Relaxed point defects in HfTi5C5 (C2/m)

Each is one defect in a periodic cell, named by the atoms that it adds and removes. Nearby atoms may have rearranged, and its site needn't be the most stable one. Unless it was free, the lattice is the bulk crystal's, which may come from another functional.

Cr in place of one Ti atom (C40CrHf8Ti39), relaxed in PBEsol:
88
Lattice="-1.9546 -8.7217 5.8525 3.9093 0 -11.7051 5.8316 0 11.7022" pbc="T T T"
Hf 3.908 0 -11.701
Ti 2.948 0 -8.786
Ti 5.775 0 -7.794
C 3.956 0 -6.866
Ti 3.929 -2.18 -6.758
C 1.955 -6.545 -5.851
Hf 1.955 -4.364 -5.853
C 1.958 -2.182 -5.851
Hf 1.962 0 -5.851
Ti 4.861 0 -4.956
C 4.836 -2.19 -4.848
Ti 3.039 -6.56 -3.927
Ti 3.03 -2.182 -3.922
C 2.946 -4.37 -3.846
C 2.949 0 -3.845
Ti 0.978 -4.358 -2.926
Ti 5.846 -2.174 -2.926
Ti 0.99 0 -2.898
C 3.887 -6.543 -2.018
C 3.877 -2.178 -2.009
C 8.737 0 -2.003
Ti 3.8 -4.362 -1.942
Ti 3.802 0 -1.94
C 1.993 -4.358 -1.013
C 6.854 -2.179 -1.005
C 1.997 0 -0.995
Ti 1.974 -6.541 -0.905
Ti 6.838 -4.359 -0.902
Ti 1.972 -2.166 -0.901
Ti 6.82 0 -0.889
C 0.003 -6.54 0.002
Hf 4.872 -6.538 0
Hf 0 -4.358 0
C 4.87 -4.356 -0.002
C 0 -2.177 0.001
Hf 4.858 -2.172 0.004
C 4.806 0 0.027
Cr 2.865 0 0.796
Ti 2.899 -4.336 0.896
Ti 7.768 -2.178 0.906
C 2.882 -6.532 1.005
C 7.748 -4.358 1.008
C 2.88 -2.136 0.999
C 7.743 0 1.01
Ti 1.076 -6.54 1.93
Ti 5.939 -4.358 1.936
Ti 1.084 -2.161 1.926
Ti 5.934 0 1.948
C 5.858 -6.54 2.011
C 0.991 -4.352 2.007
C 5.85 -2.176 2.008
C 1.039 0 1.98
Ti 3.892 -6.548 2.927
Ti -0.977 -4.363 2.927
Ti 3.892 -2.131 2.922
C 1.922 -6.544 3.843
C 6.795 -4.358 3.843
C 1.933 -2.178 3.835
C 6.804 0 3.842
Ti 6.708 -6.543 3.921
Ti 1.845 -4.36 3.91
Ti 6.714 -2.181 3.92
C 4.899 -6.542 4.847
C 0.038 -4.364 4.84
C 4.909 -2.178 4.845
Ti 0.018 -6.555 4.952
Ti 4.884 -4.363 4.951
Ti 4.9 0 4.97
C 2.92 0 5.848
Hf 2.903 -6.549 5.856
C 2.915 -4.366 5.851
Hf 2.917 -2.184 5.853
Ti 0.945 -4.386 6.748
Ti 5.813 -6.543 6.758
Ti 5.819 -2.183 6.759
C 0.925 -6.586 6.852
C 5.794 -4.364 6.86
C 5.802 0 6.869
Ti 3.985 -4.363 7.788
Ti 3.992 0 7.792
C 3.896 -6.545 7.86
C 3.904 -2.181 7.863
Ti 1.937 -6.591 8.774
C 4.84 -4.363 9.696
Ti 4.759 -6.54 9.773
Ti 4.753 -2.178 9.773
C 2.954 -6.544 10.698
Ti 3.865 -6.539 12.612
